Relaxed structures: Cmcm YGe(001) on P63mc AlN(10-10)

4 cells of YGe(001) on 6 of AlN(10-10), with [110] along [1-21-3]; the film is strained by +4.8% and −3.4% in the plane and −0.6% along its normal. The learned potential PET-MAD placed the film on the substrate, for up to three pairs of terminations. DFT then relaxed up to 6 Å on each side of the interface, with the rest of the substrate held and the rest of the film rigid, and the same atoms of each slab alone.

The interface (84 Al, 24 Ge, 84 N and 24 Y atoms), relaxed in r2SCAN+rVV10:
216
Lattice="3.1016 4.9718 0 -12.4063 9.9436 0 0 0 43.2" pbc="T T F"
N -3.103 3.088 7.008
N -0.002 3.088 7.008
N -9.306 8.06 7.008
N -6.205 8.06 7.008
N -3.103 8.06 7.008
N -9.306 13.031 7.008
Al -3.104 4.838 7.204
Al -0.003 4.838 7.204
Al -9.308 9.81 7.204
Al -6.206 9.81 7.204
Al -3.104 9.81 7.204
Al -9.308 14.782 7.204
Al -1.552 2.504 7.774
Al 1.55 2.504 7.774
N -4.655 5.576 7.837
N -1.553 5.576 7.837
N 1.548 5.576 7.837
Al -7.755 7.476 7.774
Al -4.653 7.476 7.774
Al -1.552 7.476 7.774
N -10.858 10.548 7.837
N -7.757 10.548 7.837
N -4.655 10.548 7.837
Al -7.755 12.448 7.774
N -1.552 3.065 9.647
N 1.55 3.065 9.647
N -7.755 8.037 9.647
N -4.654 8.037 9.647
N -1.552 8.037 9.647
N -7.755 13.008 9.647
Al -4.654 4.949 9.683
Al -1.552 4.949 9.683
Al 1.55 4.949 9.683
Al -10.857 9.921 9.683
Al -7.755 9.921 9.683
Al -4.654 9.921 9.683
N -0.002 0.586 10.533
Al -3.103 2.49 10.53
Al -0.001 2.49 10.53
N -6.205 5.558 10.533
N -3.103 5.558 10.533
N -0.002 5.558 10.533
Al -9.306 7.461 10.53
Al -6.204 7.461 10.53
Al -3.103 7.461 10.53
N -9.306 10.53 10.533
N -6.205 10.53 10.533
Al -9.306 12.433 10.53
N -3.102 3.066 12.328
N 0 3.066 12.328
Al -3.102 4.963 12.328
Al 0 4.963 12.328
N -9.305 8.038 12.328
N -6.203 8.038 12.328
N -3.102 8.038 12.328
Al -9.305 9.935 12.328
Al -6.203 9.935 12.328
Al -3.102 9.935 12.328
N -9.305 13.01 12.328
Al -9.305 14.907 12.328
Al -1.551 2.478 13.223
N -4.652 5.552 13.223
N -1.551 5.552 13.223
N 1.551 5.552 13.223
Al -7.754 7.449 13.223
Al -4.652 7.449 13.223
Al -1.551 7.449 13.223
N -10.855 10.524 13.223
N -7.754 10.524 13.223
N -4.652 10.524 13.223
Al -10.855 12.421 13.223
Al -7.754 12.421 13.223
N -1.551 3.066 15.014
N 1.551 3.066 15.014
Al -4.652 4.963 15.014
Al -1.551 4.963 15.014
Al 1.551 4.963 15.014
N -7.754 8.038 15.014
N -4.652 8.038 15.014
N -1.551 8.038 15.014
Al -10.856 9.935 15.014
Al -7.754 9.935 15.014
Al -4.652 9.935 15.014
N -7.754 13.01 15.014
N 0 0.58 15.909
Al 0 2.478 15.909
N -6.203 5.552 15.909
N -3.102 5.552 15.909
N 0 5.552 15.909
Al -6.203 7.449 15.909
Al -3.102 7.449 15.909
Al 0 7.449 15.909
N -9.305 10.524 15.909
N -6.203 10.524 15.909
Al -9.305 12.421 15.909
Al -6.203 12.421 15.909
N -3.102 3.066 17.7
N 0 3.066 17.7
Al -3.102 4.963 17.7
Al 0 4.963 17.7
N -9.305 8.038 17.7
N -6.203 8.038 17.7
N -3.102 8.038 17.7
Al -9.305 9.935 17.7
Al -6.203 9.935 17.7
Al -3.102 9.935 17.7
N -9.305 13.01 17.7
Al -9.305 14.907 17.7
Al -1.551 2.478 18.595
N -4.652 5.552 18.595
N -1.551 5.552 18.595
N 1.551 5.552 18.595
Al -7.754 7.449 18.595
Al -4.652 7.449 18.595
Al -1.551 7.449 18.595
N -10.855 10.524 18.595
N -7.754 10.524 18.595
N -4.652 10.524 18.595
Al -10.855 12.421 18.595
Al -7.754 12.421 18.595
N -1.552 3.058 20.388
N 1.568 3.064 20.389
Al -4.674 4.947 20.387
Al -1.552 4.953 20.38
Al 1.578 4.967 20.395
N -7.742 8.043 20.41
N -4.678 8.039 20.396
N -1.569 8.024 20.38
Al -7.76 9.941 20.372
Al -4.656 9.938 20.388
Al -10.843 9.96 20.41
N -7.727 13.03 20.389
N -3.121 5.52 21.245
N 0.012 5.539 21.234
Al -3.12 7.406 21.249
N -6.224 10.553 21.25
N 0.02 0.591 21.309
Al 0.005 2.476 21.278
N -6.221 5.545 21.298
Al -6.206 7.433 21.327
Al -0.009 7.425 21.263
Al -9.294 7.483 21.308
N -9.269 10.539 21.3
Al -9.278 12.449 21.283
Al -3.104 4.911 23.049
Al -0.01 4.981 23.037
N -3.146 7.977 23.03
Al -6.253 9.978 22.997
N -3.15 3.027 23.066
N -0.006 3.078 23.071
N -9.246 8.082 23.147
Al -3.165 9.863 23.097
Al -9.242 9.991 23.118
N -9.241 13.092 23.053
N -6.208 8.059 23.191
Al -12.347 10.031 23.177
N -1.558 5.494 23.842
Al -1.612 7.28 23.847
Al 1.578 2.56 23.897
N -4.691 5.441 23.922
N -4.732 10.472 23.908
Al -1.579 2.496 23.975
N 1.525 5.578 23.95
Al -7.739 7.333 24.045
Al -4.613 7.299 23.987
N -10.729 10.658 23.969
Al -7.723 12.533 24.002
N -7.718 10.606 24.128
Y -5.963 9.586 25.736
Y -4.444 4.728 26.036
Y 1.014 5.096 26.116
Y -9.363 11.032 26.078
Ge -8.526 14.09 26.243
Ge -1.6 3.485 26.325
Ge -3.536 7.686 26.323
Ge -7.281 6.92 26.715
Y 0.235 1.779 28.16
Y -2.012 5.753 28.247
Y -9.733 8.001 28.162
Ge -7.4 9.986 28.214
Ge -2.745 2.413 28.256
Ge -4.991 6.505 28.303
Ge -9.805 13.395 28.26
Y -4.21 9.591 28.49
Ge -1.31 3.451 30.191
Y -4.35 4.042 30.242
Y 1.024 5.16 30.229
Y -6.767 7.792 30.16
Ge -11.432 9.572 30.168
Y -9.099 11.327 30.246
Ge -3.561 7.287 30.314
Ge -6.031 10.964 30.308
Y 0.288 1.923 32.208
Ge -2.783 2.427 32.199
Y -2.038 5.652 32.208
Ge -5.109 6.156 32.199
Y -9.792 8.138 32.208
Y -4.364 9.381 32.208
Ge -7.435 9.885 32.199
Ge -9.761 13.614 32.199
Ge -1.342 3.465 34.201
Y -4.41 3.972 34.208
Y 1.017 5.215 34.208
Ge -3.668 7.194 34.201
Y -6.737 7.7 34.208
Ge -11.422 9.68 34.201
Ge -5.995 10.922 34.201
Y -9.063 11.429 34.208
Y 0.248 1.884 36.144
Y -2.078 5.612 36.144
Y -9.832 8.098 36.144
Y -4.404 9.341 36.144
Ge -2.633 2.574 36.214
Ge -4.959 6.302 36.214
Ge -7.285 10.031 36.214
Ge -9.612 13.76 36.214

The strained slab of Cmcm YGe(001) alone (24 Ge and 24 Y atoms), relaxed in r2SCAN+rVV10:
48
Lattice="3.1016 4.9718 0 -12.4063 9.9436 0 0 0 23.04" pbc="T T F"
Ge -1.462 3.312 6.508
Ge -3.788 7.042 6.507
Ge -11.542 9.528 6.507
Ge -6.114 10.771 6.508
Y -4.346 4.005 6.614
Y 1.082 5.249 6.614
Y -6.672 7.735 6.614
Y -8.997 11.464 6.613
Y 0.334 1.924 8.535
Ge -2.715 2.455 8.541
Y -1.992 5.653 8.535
Ge -5.041 6.184 8.541
Y -9.746 8.139 8.536
Y -4.318 9.382 8.536
Ge -7.367 9.913 8.541
Ge -9.693 13.642 8.541
Ge -1.269 3.486 10.54
Y -4.368 3.972 10.529
Y 1.06 5.215 10.529
Ge -3.595 7.215 10.54
Y -6.694 7.7 10.529
Ge -11.349 9.701 10.54
Ge -5.921 10.944 10.54
Y -9.02 11.43 10.529
Y 0.324 1.922 12.491
Ge -2.746 2.425 12.482
Y -2.002 5.651 12.491
Ge -5.073 6.154 12.482
Y -9.756 8.136 12.491
Y -4.328 9.38 12.491
Ge -7.399 9.883 12.482
Ge -9.725 13.612 12.482
Ge -1.306 3.463 14.484
Y -4.374 3.97 14.491
Y 1.053 5.213 14.491
Ge -3.632 7.192 14.484
Y -6.701 7.699 14.491
Ge -11.386 9.678 14.484
Ge -5.958 10.921 14.484
Y -9.027 11.428 14.491
Y 0.284 1.882 16.427
Y -2.042 5.611 16.427
Y -9.796 8.097 16.427
Y -4.368 9.34 16.427
Ge -2.597 2.572 16.497
Ge -4.923 6.301 16.497
Ge -7.249 10.03 16.497
Ge -9.576 13.758 16.497
